Relaxed point defects in SiC (R3m)

Each is one defect in a periodic cell, named by the atoms that it adds and removes. Nearby atoms may have rearranged, and its site needn't be the most stable one. Unless it was free, the lattice is the bulk crystal's, which may come from another functional.

Ni in place of one Si atom (C72NiSi71, charge -2, atomic moments summing to 1.6 μB), loosely relaxed in r2SCAN:
144
Lattice="-4.6186 -7.9996 0 4.6186 -7.9996 0 1.5395 0.8888 20.1373" pbc="T T T"
C 1.529 -13.333 1.868
C -0.01 -10.665 1.866
C 3.07 -10.665 1.866
C -1.555 -7.994 1.871
C 1.53 -7.997 1.867
C 4.611 -7.995 1.87
C -0.01 -5.332 1.859
C 3.069 -5.332 1.86
C 1.529 -2.664 1.859
Si -0.014 -12.443 2.488
Si -1.555 -9.775 2.488
Si 1.525 -9.776 2.489
Si -3.095 -7.108 2.498
Si -0.015 -7.109 2.489
Si 3.065 -7.109 2.49
Si -1.554 -4.443 2.488
Si 1.525 -4.443 2.485
Si -0.014 -1.775 2.489
C -0.022 -12.444 4.384
C -1.561 -9.778 4.384
C 1.519 -9.777 4.387
C -3.101 -7.11 4.391
C -0.02 -7.111 4.385
C 3.058 -7.11 4.387
C -1.56 -4.444 4.384
C 1.52 -4.444 4.381
C -0.021 -1.777 4.386
Si 1.522 -13.331 5.011
Si -0.017 -10.667 5.011
Si 3.063 -10.666 5.013
Si -1.556 -8.001 5.01
Si 1.523 -7.999 5.013
Si 4.602 -7.999 5.015
Si -0.015 -5.332 5.009
Si 3.062 -5.332 5.012
Si 1.524 -2.667 5.011
C 1.527 -13.333 6.892
C -0.012 -10.667 6.894
C 3.067 -10.667 6.896
C -1.55 -8.003 6.89
C 1.529 -8.001 6.897
C 4.607 -8.001 6.897
C -0.009 -5.334 6.89
C 3.068 -5.334 6.895
C 1.529 -2.668 6.894
Si -0.007 -14.222 7.534
Si -1.546 -11.556 7.533
Si 1.532 -11.556 7.532
Si -3.085 -8.89 7.531
Si -0.007 -8.89 7.532
Si 3.072 -8.89 7.536
Si -1.545 -6.224 7.521
Si 1.533 -6.223 7.533
Si -0.006 -3.558 7.53
C -0.003 -14.224 9.41
C -1.542 -11.557 9.412
C 1.536 -11.557 9.407
C -3.08 -8.893 9.406
C -0.001 -8.892 9.408
C 3.078 -8.891 9.412
C -1.539 -6.228 9.387
C 1.54 -6.225 9.409
C -0.001 -3.559 9.405
Si -3.071 -7.111 10.044
Si -0.001 -7.112 10.045
Si -1.538 -4.456 10.039
Si 0.003 -12.447 10.054
Si -1.536 -9.778 10.054
Si 1.542 -9.781 10.058
Si 3.082 -7.115 10.061
Si 1.54 -4.448 10.054
Si 0.004 -1.782 10.055
C 0.004 -12.447 11.93
C -1.533 -9.78 11.93
C 1.549 -9.783 11.926
C -3.071 -7.113 11.906
C 0.003 -7.113 11.91
C 3.086 -7.119 11.931
C -1.538 -4.46 11.898
C 1.545 -4.448 11.931
C 0.009 -1.783 11.92
Si 1.554 -13.341 12.558
Si 0.016 -10.665 12.569
Si 3.096 -10.678 12.574
Si -1.529 -7.997 12.565
Si 1.551 -8.007 12.596
Si 4.631 -8.009 12.588
Si 0.003 -5.339 12.567
Si 3.088 -5.344 12.571
Si 1.545 -2.666 12.568
C 1.549 -13.335 14.444
C 3.11 -10.768 14.382
C -1.527 -8.006 14.447
C 1.483 -7.956 14.425
C 4.7 -7.97 14.408
C 0.019 -5.334 14.448
C 1.557 -2.668 14.447
C 0.015 -10.665 14.45
C 3.089 -5.339 14.451
Si 1.581 -11.546 15.056
Si 0.037 -8.868 15.067
Ni 3.091 -8.919 15.088
Si 1.546 -6.254 15.068
Si 4.633 -6.251 15.066
Si -1.519 -6.224 15.062
Si -0.002 -3.551 15.05
Si 3.097 -3.559 15.068
Si 1.537 -0.876 15.06
C 1.562 -11.548 16.965
C 0.018 -8.882 16.973
C -1.522 -6.219 16.969
C 1.553 -6.217 16.975
C 4.638 -6.218 16.971
C 3.097 -3.553 16.971
C 0.013 -3.549 16.963
C 1.551 -0.884 16.969
C 3.085 -8.864 17.1
Si 1.551 -13.326 17.577
Si 0.018 -10.659 17.577
Si 3.09 -10.633 17.583
Si -1.53 -8 17.58
Si 1.565 -7.998 17.598
Si 4.609 -8 17.591
Si 0.013 -5.324 17.58
Si 3.089 -5.337 17.58
Si 1.544 -2.661 17.576
C 1.546 -13.329 19.483
C 0.005 -10.663 19.482
C 3.083 -10.672 19.501
C -1.537 -7.994 19.485
C 1.526 -7.986 19.511
C 4.635 -7.989 19.506
C 0.001 -5.329 19.485
C 3.084 -5.331 19.484
C 1.543 -2.663 19.482
Si 0 -12.441 20.099
Si 3.079 -12.44 20.106
Si -1.54 -9.774 20.098
Si 1.539 -9.771 20.104
Si 4.616 -9.772 20.102
Si -3.077 -7.105 20.109
Si -0.006 -7.105 20.111
Si 3.076 -7.112 20.104
Si 1.538 -4.442 20.097

Ni in place of one Si atom (C72NiSi71, atomic moments summing to 1.5 μB), relaxed in r2SCAN:
144
Lattice="-4.6186 -7.9996 0 4.6186 -7.9996 0 1.5395 0.8888 20.1373" pbc="T T T"
C 1.536 -13.331 1.859
C -0.003 -10.665 1.86
C 3.075 -10.665 1.86
C -1.543 -7.999 1.859
C 1.536 -7.999 1.86
C 4.615 -7.999 1.859
C -0.003 -5.332 1.86
C 3.075 -5.332 1.86
C 1.536 -2.666 1.86
Si -0.007 -12.443 2.491
Si -1.547 -9.777 2.491
Si 1.532 -9.776 2.49
Si -3.086 -7.11 2.487
Si -0.008 -7.11 2.489
Si 3.072 -7.109 2.49
Si -1.547 -4.444 2.489
Si 1.532 -4.443 2.492
Si -0.007 -1.777 2.489
C -0.013 -12.441 4.384
C -1.552 -9.776 4.384
C 1.527 -9.775 4.383
C -3.091 -7.109 4.378
C -0.014 -7.109 4.381
C 3.066 -7.108 4.382
C -1.552 -4.444 4.381
C 1.526 -4.443 4.385
C -0.011 -1.776 4.382
Si 1.531 -13.331 5.004
Si -0.008 -10.663 5.011
Si 3.072 -10.666 5.002
Si -1.549 -7.997 5.006
Si 1.53 -7.996 5.005
Si 4.612 -7.996 5.001
Si -0.01 -5.332 5.009
Si 3.07 -5.33 5.01
Si 1.532 -2.665 5.01
C 1.536 -13.334 6.892
C -0.001 -10.66 6.899
C 3.08 -10.666 6.886
C -1.548 -7.994 6.891
C 1.535 -7.994 6.889
C 4.619 -7.994 6.886
C -0.006 -5.332 6.897
C 3.074 -5.328 6.899
C 1.537 -2.665 6.899
Si -0.001 -14.217 7.519
Si -1.535 -11.55 7.529
Si 1.546 -11.544 7.519
Si -3.079 -8.886 7.524
Si 0.005 -8.882 7.528
Si 3.075 -8.888 7.498
Si -1.541 -6.22 7.531
Si 1.538 -6.219 7.525
Si 0.001 -3.555 7.526
C 0.003 -14.224 9.41
C 1.576 -11.609 9.396
C -1.537 -11.549 9.419
C -3.081 -8.886 9.413
C 3.121 -8.875 9.363
C -0.04 -8.835 9.396
C -1.542 -6.222 9.416
C 1.531 -6.215 9.414
C 0.005 -3.563 9.413
Si -3.071 -7.112 10.048
Si -0.005 -7.106 10.047
Si 1.546 -4.442 10.046
Si 0.002 -1.799 10.049
Si -0.002 -12.424 10.065
Si -1.526 -9.775 10.056
Ni 1.541 -9.777 10.058
Si 3.051 -7.106 10.054
Si -1.525 -4.455 10.051
C -0.004 -12.448 11.942
C -1.543 -9.78 11.939
C -3.083 -7.115 11.933
C -0.004 -7.11 11.935
C 3.07 -7.118 11.934
C -1.537 -4.452 11.935
C 1.539 -4.447 11.933
C -0.007 -1.785 11.932
C 1.526 -9.793 12.01
Si 1.544 -13.336 12.562
Si -0.005 -10.671 12.574
Si 3.078 -10.678 12.563
Si -1.538 -8.001 12.562
Si 1.53 -8.005 12.562
Si 4.617 -8.006 12.558
Si 0.003 -5.337 12.565
Si 3.079 -5.339 12.564
Si 1.54 -2.669 12.562
C 1.544 -13.336 14.448
C -1.536 -8.003 14.449
C 4.622 -8.004 14.445
C 3.082 -5.338 14.449
C 1.543 -2.671 14.448
C -0.002 -10.673 14.463
C 3.087 -10.673 14.457
C 1.543 -8.001 14.457
C 0.006 -5.336 14.45
Si 1.547 -11.558 15.083
Si 0.007 -8.892 15.083
Si 3.086 -8.893 15.08
Si -1.531 -6.225 15.08
Si 1.547 -6.224 15.084
Si 4.626 -6.226 15.079
Si 0.01 -3.56 15.084
Si 3.084 -3.56 15.085
Si 1.547 -0.892 15.08
C 1.554 -11.557 16.975
C 0.014 -8.89 16.975
C 3.093 -8.89 16.974
C -1.525 -6.224 16.972
C 1.554 -6.224 16.975
C 4.633 -6.224 16.972
C 0.016 -3.558 16.976
C 3.092 -3.558 16.976
C 1.554 -0.891 16.972
Si 1.55 -13.335 17.598
Si 0.01 -10.668 17.599
Si 3.09 -10.668 17.599
Si -1.53 -8.002 17.598
Si 1.55 -8.002 17.599
Si 4.628 -8.002 17.597
Si 0.01 -5.335 17.599
Si 3.089 -5.336 17.599
Si 1.549 -2.669 17.6
C 1.546 -13.333 19.484
C 0.006 -10.667 19.486
C 3.086 -10.667 19.485
C -1.533 -8 19.484
C 1.546 -8 19.486
C 4.625 -8 19.484
C 0.007 -5.334 19.485
C 3.086 -5.334 19.485
C 1.546 -2.667 19.486
Si 0.002 -12.445 20.111
Si -1.537 -9.778 20.111
Si 1.542 -9.778 20.111
Si -3.077 -7.111 20.11
Si 0.002 -7.112 20.11
Si 3.081 -7.111 20.111
Si -1.537 -4.445 20.11
Si 1.542 -4.445 20.111
Si 0.002 -1.778 20.111

Ni in place of one Si atom (C72NiSi71, charge +2), relaxed in r2SCAN:
144
Lattice="-4.6186 -7.9996 0 4.6186 -7.9996 0 1.5395 0.8888 20.1373" pbc="T T T"
C 1.536 -13.334 1.865
C -0.004 -10.667 1.862
C 3.076 -10.667 1.861
C -1.544 -8 1.864
C 1.536 -8 1.861
C 4.616 -8 1.865
C -0.004 -5.334 1.861
C 3.075 -5.334 1.862
C 1.535 -2.668 1.862
Si -0.008 -12.445 2.485
Si -1.548 -9.779 2.484
Si 1.532 -9.778 2.482
Si -3.085 -7.111 2.485
Si -0.007 -7.111 2.484
Si 3.072 -7.111 2.484
Si -1.546 -4.445 2.484
Si 1.532 -4.445 2.486
Si -0.007 -1.779 2.485
C -0.014 -12.447 4.387
C -1.555 -9.779 4.386
C 1.524 -9.78 4.384
C -3.092 -7.112 4.402
C -0.014 -7.112 4.385
C 3.065 -7.112 4.386
C -1.553 -4.447 4.385
C 1.525 -4.446 4.386
C -0.014 -1.78 4.385
Si 1.531 -13.327 4.998
Si -0.013 -10.669 4.99
Si 3.069 -10.669 4.988
Si -1.542 -8.005 4.998
Si 1.529 -8 4.988
Si 4.604 -8.005 4.995
Si -0.01 -5.334 5.001
Si 3.067 -5.335 5
Si 1.528 -2.67 5
C 1.534 -13.336 6.91
C -0.014 -10.671 6.891
C 3.074 -10.67 6.891
C -1.547 -8 6.913
C 1.532 -7.997 6.891
C 4.613 -8.002 6.905
C -0.009 -5.335 6.898
C 3.07 -5.335 6.898
C 1.53 -2.669 6.898
Si -0.011 -14.219 7.516
Si -1.55 -11.56 7.515
Si 1.531 -11.535 7.49
Si -3.082 -8.898 7.52
Si 0.016 -8.905 7.492
Si 3.06 -8.897 7.485
Si -1.537 -6.22 7.528
Si 1.534 -6.219 7.516
Si -0.002 -3.56 7.517
C 0.007 -14.226 9.409
C -1.553 -11.56 9.411
C 1.533 -11.584 9.403
C -3.077 -8.883 9.41
C -0.022 -8.881 9.405
C 3.104 -8.872 9.401
C -1.543 -6.225 9.414
C 1.532 -6.219 9.412
C -0.004 -3.559 9.412
Si 1.533 -4.446 10.05
Si -0.041 -12.433 10.074
Si -1.548 -9.811 10.068
Ni 1.552 -9.777 10.051
Si -3.07 -7.111 10.057
Si 0.007 -7.093 10.061
Si 3.051 -7.077 10.076
Si -1.517 -4.452 10.061
Si 0.019 -1.811 10.071
C -0.002 -12.449 11.939
C -1.544 -9.777 11.936
C -3.079 -7.111 11.932
C -0.004 -7.108 11.933
C 3.083 -7.107 11.939
C -1.539 -4.45 11.932
C 1.539 -4.445 11.932
C 0.006 -1.777 11.936
C 1.538 -9.778 11.956
Si 1.545 -13.338 12.574
Si -0.027 -10.683 12.565
Si 3.116 -10.688 12.56
Si -1.54 -7.997 12.574
Si 1.54 -7.962 12.563
Si 4.627 -7.998 12.574
Si 0.005 -5.332 12.575
Si 3.078 -5.33 12.58
Si 1.543 -2.672 12.579
C 1.547 -13.333 14.446
C 0.013 -10.662 14.446
C 3.079 -10.663 14.443
C -1.533 -7.999 14.446
C 1.546 -8.006 14.445
C 4.626 -7.999 14.447
C 0.006 -5.334 14.446
C 1.547 -2.666 14.449
C 3.086 -5.332 14.45
Si 1.55 -11.56 15.087
Si 0.006 -8.885 15.087
Si 3.093 -8.886 15.087
Si -1.53 -6.222 15.089
Si 1.549 -6.216 15.087
Si 4.63 -6.223 15.09
Si 0.016 -3.559 15.086
Si 3.086 -3.557 15.087
Si 1.55 -0.887 15.09
C 1.557 -11.553 16.971
C 0.017 -8.887 16.971
C 3.095 -8.888 16.971
C -1.523 -6.221 16.972
C 1.557 -6.223 16.97
C 4.637 -6.221 16.972
C 0.015 -3.553 16.969
C 3.098 -3.553 16.969
C 1.556 -0.887 16.972
Si 1.553 -13.332 17.603
Si 0.014 -10.664 17.603
Si 3.091 -10.665 17.603
Si -1.527 -7.998 17.602
Si 1.552 -7.999 17.603
Si 4.632 -7.998 17.603
Si 0.011 -5.333 17.601
Si 3.094 -5.333 17.6
Si 1.553 -2.663 17.6
C 1.547 -13.332 19.486
C 0.007 -10.666 19.485
C 3.087 -10.666 19.486
C -1.532 -8 19.485
C 1.547 -7.999 19.486
C 4.626 -7.999 19.486
C 0.008 -5.332 19.485
C 3.086 -5.332 19.483
C 1.547 -2.667 19.483
Si 0.003 -12.444 20.11
Si -1.536 -9.777 20.11
Si 1.542 -9.778 20.11
Si -3.075 -7.11 20.11
Si 0.003 -7.11 20.109
Si 3.083 -7.11 20.11
Si -1.536 -4.445 20.11
Si 1.544 -4.444 20.109
Si 0.004 -1.777 20.11

Ni in place of one Si atom (C72NiSi71, charge -4, atomic moments summing to 1.6 μB), loosely relaxed in r2SCAN:
144
Lattice="-4.6186 -7.9996 0 4.6186 -7.9996 0 1.5395 0.8888 20.1373" pbc="T T T"
C 1.531 -13.328 1.862
C -0.01 -10.661 1.859
C 3.069 -10.672 1.882
C -1.551 -7.992 1.862
C 1.514 -7.986 1.883
C 4.618 -7.988 1.883
C -0.013 -5.328 1.861
C 3.068 -5.328 1.859
C 1.528 -2.66 1.86
Si -0.017 -12.438 2.49
Si -1.558 -9.77 2.49
Si 1.524 -9.767 2.493
Si -3.097 -7.103 2.5
Si -0.02 -7.103 2.5
Si 3.059 -7.108 2.495
Si -1.558 -4.438 2.499
Si 1.52 -4.437 2.49
Si -0.022 -1.768 2.496
C -0.039 -12.43 4.387
C -1.579 -9.762 4.387
C 1.498 -9.764 4.391
C -3.115 -7.094 4.395
C -0.043 -7.095 4.395
C 3.039 -7.095 4.393
C -1.58 -4.434 4.394
C 1.499 -4.43 4.387
C -0.039 -1.763 4.394
Si 1.506 -13.319 5.027
Si -0.034 -10.653 5.022
Si 3.044 -10.653 5.023
Si -1.574 -7.985 5.027
Si 1.504 -7.985 5.023
Si 4.585 -7.985 5.023
Si -0.035 -5.319 5.026
Si 3.044 -5.319 5.023
Si 1.505 -2.653 5.023
C 1.512 -13.322 6.905
C -0.027 -10.656 6.901
C 3.052 -10.656 6.903
C -1.566 -7.991 6.905
C 1.513 -7.99 6.902
C 4.593 -7.989 6.904
C -0.026 -5.323 6.903
C 3.053 -5.323 6.902
C 1.514 -2.657 6.902
Si -0.021 -14.212 7.538
Si -1.56 -11.546 7.536
Si 1.518 -11.545 7.538
Si -3.1 -8.88 7.538
Si -0.02 -8.88 7.537
Si 3.057 -8.88 7.536
Si -1.56 -6.213 7.538
Si 1.518 -6.214 7.536
Si -0.022 -3.547 7.536
C -0.012 -14.218 9.415
C -1.552 -11.552 9.414
C 1.527 -11.551 9.415
C -3.091 -8.886 9.415
C -0.012 -8.885 9.415
C 3.067 -8.885 9.414
C -1.552 -6.219 9.414
C 1.528 -6.219 9.413
C -0.012 -3.552 9.413
Si -0.006 -12.442 10.045
Si -1.545 -9.776 10.045
Si 1.534 -9.776 10.044
Si -3.085 -7.11 10.045
Si -0.006 -7.109 10.042
Si 3.075 -7.109 10.046
Si -1.545 -4.443 10.041
Si 1.534 -4.443 10.043
Si -0.005 -1.775 10.045
C 0.008 -12.449 11.927
C -1.531 -9.782 11.926
C 1.547 -9.783 11.926
C -3.071 -7.116 11.924
C 0.009 -7.115 11.921
C 3.089 -7.116 11.924
C 1.547 -4.451 11.92
C -1.531 -4.449 11.921
C 0.009 -1.782 11.924
Si 1.554 -13.34 12.554
Si 0.013 -10.672 12.558
Si 3.094 -10.672 12.553
Si -1.526 -8.002 12.553
Si 1.553 -8.003 12.554
Si 4.632 -8.005 12.564
Si 0.013 -5.339 12.553
Si 3.09 -5.34 12.553
Si 1.55 -2.675 12.552
C 1.565 -13.342 14.432
C 0.022 -10.675 14.443
C 3.103 -10.676 14.429
C -1.513 -8.004 14.43
C 1.561 -8.005 14.429
C 4.644 -8.009 14.44
C 0.022 -5.342 14.439
C 3.096 -5.342 14.429
C 1.559 -2.684 14.426
Si 1.57 -11.565 15.078
Si 0.028 -8.892 15.082
Si 3.106 -8.896 15.094
Si -1.517 -6.233 15.072
Si 1.569 -6.233 15.072
Si 4.641 -6.229 15.097
Si 0.025 -3.56 15.07
Si 3.101 -3.567 15.084
Si 1.575 -0.907 15.095
C 3.045 -8.929 16.933
C 4.637 -6.13 16.934
C 1.691 -0.977 16.917
C 1.582 -11.567 16.968
C 0.043 -8.888 16.97
C -1.504 -6.232 16.966
C 1.574 -6.229 16.965
C 0.036 -3.564 16.965
C 3.11 -3.573 16.971
Si 1.545 -13.352 17.578
Si 0.024 -10.673 17.574
Si 3.112 -10.645 17.574
Si -1.524 -8.028 17.574
Si 1.599 -8.017 17.575
Ni 4.69 -8.007 17.614
Si 3.131 -5.354 17.576
Si 0.028 -5.34 17.577
Si 1.578 -2.652 17.572
C 1.553 -13.335 19.483
C 0.012 -10.665 19.479
C 3.097 -10.664 19.48
C -1.529 -7.996 19.482
C 1.554 -7.994 19.481
C 0.012 -5.332 19.479
C 3.088 -5.334 19.483
C 1.549 -2.666 19.481
C 4.628 -7.993 19.607
Si 0.004 -12.448 20.094
Si -1.539 -9.774 20.094
Si 1.552 -9.772 20.092
Si 4.628 -9.748 20.101
Si 0.006 -7.115 20.095
Si 3.107 -7.119 20.1
Si 6.142 -7.123 20.105
Si -1.536 -4.44 20.095
Si 1.55 -4.439 20.095

Ni in place of one Si atom (C72NiSi71, charge -3, atomic moments summing to 1.3 μB), relaxed in r2SCAN:
144
Lattice="-4.6186 -7.9996 0 4.6186 -7.9996 0 1.5395 0.8888 20.1373" pbc="T T T"
C 1.531 -13.339 1.866
C -0.008 -10.668 1.863
C 3.072 -10.668 1.865
C -1.55 -8 1.867
C 1.532 -8 1.864
C 4.614 -7.999 1.866
C -0.007 -5.335 1.859
C 3.072 -5.335 1.857
C 1.533 -2.667 1.858
Si -0.013 -12.446 2.489
Si -1.553 -9.778 2.492
Si 1.526 -9.779 2.491
Si -3.092 -7.112 2.499
Si -0.014 -7.112 2.491
Si 3.067 -7.112 2.49
Si -1.554 -4.446 2.489
Si 1.527 -4.445 2.487
Si -0.013 -1.777 2.491
C -0.031 -12.44 4.384
C -1.569 -9.774 4.387
C 1.51 -9.773 4.388
C -3.109 -7.107 4.391
C -0.029 -7.107 4.387
C 3.05 -7.107 4.386
C -1.569 -4.44 4.385
C 1.511 -4.44 4.382
C -0.029 -1.774 4.387
Si 1.513 -13.329 5.017
Si -0.025 -10.664 5.019
Si 3.055 -10.663 5.02
Si -1.565 -7.997 5.019
Si 1.516 -7.996 5.021
Si 4.595 -7.996 5.022
Si -0.023 -5.328 5.017
Si 3.055 -5.329 5.018
Si 1.515 -2.663 5.019
C 1.522 -13.329 6.895
C -0.016 -10.665 6.899
C 3.063 -10.664 6.9
C -1.555 -8 6.898
C 1.525 -7.998 6.901
C 4.602 -7.998 6.902
C -0.014 -5.331 6.894
C 3.063 -5.331 6.898
C 1.523 -2.665 6.899
Si -0.012 -14.219 7.537
Si -1.551 -11.554 7.538
Si 1.529 -11.552 7.54
Si -3.09 -8.887 7.537
Si -0.01 -8.887 7.54
Si 3.067 -8.887 7.543
Si -1.55 -6.218 7.53
Si 1.527 -6.22 7.537
Si -0.012 -3.555 7.538
C -0.007 -14.22 9.41
C -1.545 -11.554 9.414
C 1.533 -11.553 9.413
C -3.084 -8.889 9.412
C -0.005 -8.889 9.413
C 3.073 -8.888 9.419
C -1.547 -6.22 9.392
C 1.535 -6.221 9.412
C -0.005 -3.554 9.413
Si -3.077 -7.107 10.047
Si -0.01 -7.107 10.042
Si -1.543 -4.449 10.046
Si 0.001 -12.444 10.056
Si -1.539 -9.775 10.056
Si 1.538 -9.777 10.064
Si 3.079 -7.109 10.062
Si 1.538 -4.445 10.055
Si 0 -1.777 10.063
C 0.006 -12.443 11.932
C -1.533 -9.779 11.932
C 1.549 -9.773 11.933
C -3.071 -7.108 11.91
C -0.007 -7.106 11.901
C 3.085 -7.112 11.928
C -1.536 -4.45 11.911
C 1.546 -4.445 11.932
C 0.006 -1.777 11.93
Si 1.555 -13.337 12.56
Si 0.017 -10.662 12.568
Si 3.094 -10.667 12.597
Si -1.532 -7.994 12.564
Si 1.543 -7.988 12.588
Si 4.628 -8 12.594
Si 0.005 -5.335 12.57
Si 3.089 -5.34 12.568
Si 1.543 -2.664 12.569
C 1.551 -13.334 14.444
C 3.116 -10.767 14.42
C 0.021 -10.663 14.45
C -1.53 -8.007 14.446
C 4.704 -7.971 14.415
C 1.442 -7.917 14.399
C 3.095 -5.334 14.449
C 1.557 -2.669 14.447
C 0.02 -5.326 14.451
Ni 3.043 -8.886 15.037
Si 1.589 -11.548 15.06
Si 0.035 -8.863 15.055
Si 4.638 -6.255 15.056
Si -1.514 -6.224 15.056
Si 1.548 -6.245 15.053
Si 3.102 -3.555 15.062
Si -0.005 -3.545 15.06
Si 1.531 -0.878 15.057
C 1.57 -11.56 16.968
C 0.029 -8.889 16.967
C -1.513 -6.226 16.966
C 1.565 -6.228 16.967
C 4.645 -6.231 16.965
C 0.029 -3.563 16.969
C 3.108 -3.56 16.967
C 1.569 -0.893 16.966
C 3.115 -8.903 17.069
Si 1.557 -13.336 17.573
Si 0.028 -10.665 17.572
Si 3.107 -10.648 17.579
Si -1.517 -8.007 17.574
Si 1.589 -8.019 17.572
Si 4.621 -8.022 17.575
Si 0.025 -5.337 17.576
Si 3.099 -5.345 17.571
Si 1.554 -2.668 17.571
C 1.55 -13.337 19.481
C 0.01 -10.667 19.479
C 3.091 -10.683 19.5
C -1.528 -8 19.482
C 1.541 -7.997 19.495
C 4.639 -7.997 19.497
C 0.009 -5.338 19.483
C 3.088 -5.336 19.479
C 1.549 -2.668 19.479
Si 0.005 -12.446 20.094
Si -1.536 -9.779 20.096
Si 1.549 -9.778 20.098
Si -3.073 -7.114 20.103
Si 0.007 -7.114 20.103
Si 3.084 -7.118 20.098
Si -1.534 -4.449 20.103
Si 1.543 -4.447 20.096
Si 0.002 -1.779 20.099

Ni in place of one Si atom (C72NiSi71, charge -1, atomic moments summing to 2.2 μB), relaxed in r2SCAN:
144
Lattice="-4.6186 -7.9996 0 4.6186 -7.9996 0 1.5395 0.8888 20.1373" pbc="T T T"
C 1.532 -13.335 1.864
C -0.007 -10.666 1.863
C 3.072 -10.667 1.863
C -1.549 -7.999 1.864
C 1.533 -7.999 1.863
C 4.614 -7.999 1.865
C -0.007 -5.334 1.86
C 3.072 -5.334 1.858
C 1.532 -2.666 1.859
Si -0.011 -12.445 2.489
Si -1.551 -9.777 2.489
Si 1.528 -9.778 2.491
Si -3.09 -7.111 2.494
Si -0.012 -7.111 2.49
Si 3.068 -7.111 2.49
Si -1.551 -4.445 2.49
Si 1.529 -4.445 2.486
Si -0.011 -1.778 2.49
C -0.019 -12.445 4.383
C -1.558 -9.779 4.384
C 1.521 -9.778 4.386
C -3.097 -7.112 4.388
C -0.018 -7.112 4.385
C 3.061 -7.112 4.385
C -1.557 -4.445 4.385
C 1.522 -4.445 4.381
C -0.018 -1.779 4.385
Si 1.525 -13.333 5.01
Si -0.015 -10.668 5.011
Si 3.065 -10.667 5.011
Si -1.553 -8.002 5.011
Si 1.526 -8 5.012
Si 4.604 -8.001 5.012
Si -0.013 -5.333 5.01
Si 3.065 -5.333 5.01
Si 1.526 -2.668 5.01
C 1.528 -13.333 6.894
C -0.011 -10.667 6.897
C 3.069 -10.667 6.897
C -1.55 -8.002 6.895
C 1.529 -8.001 6.898
C 4.608 -8.001 6.897
C -0.01 -5.334 6.894
C 3.068 -5.334 6.896
C 1.529 -2.668 6.895
Si -0.007 -14.222 7.529
Si -1.547 -11.556 7.53
Si 1.533 -11.556 7.529
Si -3.085 -8.89 7.529
Si -0.007 -8.89 7.53
Si 3.073 -8.89 7.532
Si -1.546 -6.223 7.523
Si 1.533 -6.222 7.53
Si -0.006 -3.556 7.529
C -0.003 -14.222 9.41
C -1.543 -11.556 9.413
C 1.536 -11.556 9.411
C -3.082 -8.89 9.41
C -0.003 -8.89 9.411
C 3.076 -8.889 9.414
C -1.543 -6.223 9.399
C 1.538 -6.222 9.411
C -0.002 -3.555 9.411
Si 0.001 -12.445 10.049
Si -1.539 -9.777 10.049
Si -3.075 -7.11 10.041
Si -0.002 -7.109 10.042
Si -1.538 -4.448 10.042
Si 1.54 -4.445 10.049
Si 1.54 -9.779 10.051
Si 3.08 -7.111 10.051
Si 0.001 -1.778 10.051
C 0.002 -12.444 11.93
C -1.537 -9.778 11.93
C 1.541 -9.778 11.928
C -3.07 -7.108 11.914
C -0.002 -7.108 11.915
C 3.081 -7.112 11.928
C -1.536 -4.45 11.915
C 1.543 -4.444 11.93
C 0.001 -1.777 11.928
Si 1.549 -13.334 12.56
Si 0.009 -10.665 12.566
Si 3.084 -10.669 12.57
Si -1.532 -7.997 12.561
Si 1.544 -7.999 12.572
Si 4.629 -7.997 12.567
Si 0.004 -5.335 12.564
Si 3.086 -5.337 12.566
Si 1.542 -2.664 12.565
C 1.549 -13.331 14.444
C 0.005 -10.667 14.448
C 3.09 -10.743 14.417
C -1.527 -8.002 14.444
C 1.486 -7.963 14.418
C 4.7 -7.959 14.414
C 0.013 -5.332 14.445
C 3.086 -5.333 14.448
C 1.546 -2.666 14.447
Si 1.559 -11.546 15.073
Si 0.025 -8.882 15.07
Ni 3.1 -8.886 15.073
Si -1.523 -6.222 15.069
Si 1.547 -6.237 15.067
Si 4.629 -6.228 15.075
Si -0.001 -3.554 15.068
Si 3.088 -3.556 15.072
Si 1.547 -0.883 15.073
C 1.556 -11.554 16.97
C 0.017 -8.888 16.97
C -1.523 -6.222 16.969
C 1.555 -6.222 16.969
C 4.637 -6.221 16.971
C 0.015 -3.556 16.969
C 3.094 -3.555 16.97
C 1.558 -0.886 16.971
C 3.098 -8.888 17.058
Si 1.551 -13.33 17.587
Si 0.014 -10.664 17.587
Si 3.091 -10.656 17.59
Si -1.526 -8.001 17.586
Si 1.561 -8.005 17.589
Si 4.623 -8.003 17.591
Si 0.014 -5.332 17.586
Si 3.09 -5.337 17.586
Si 1.547 -2.664 17.585
C 1.547 -13.333 19.483
C 0.006 -10.665 19.483
C 3.085 -10.673 19.495
C -1.533 -7.998 19.483
C 1.539 -7.995 19.495
C 4.632 -7.996 19.496
C 0.005 -5.334 19.483
C 3.084 -5.333 19.482
C 1.545 -2.666 19.482
Si 0.001 -12.444 20.102
Si -1.539 -9.777 20.103
Si 1.542 -9.776 20.105
Si -3.076 -7.11 20.109
Si 0 -7.11 20.108
Si 3.081 -7.112 20.106
Si -1.538 -4.446 20.108
Si 1.54 -4.444 20.104
Si 0 -1.777 20.106
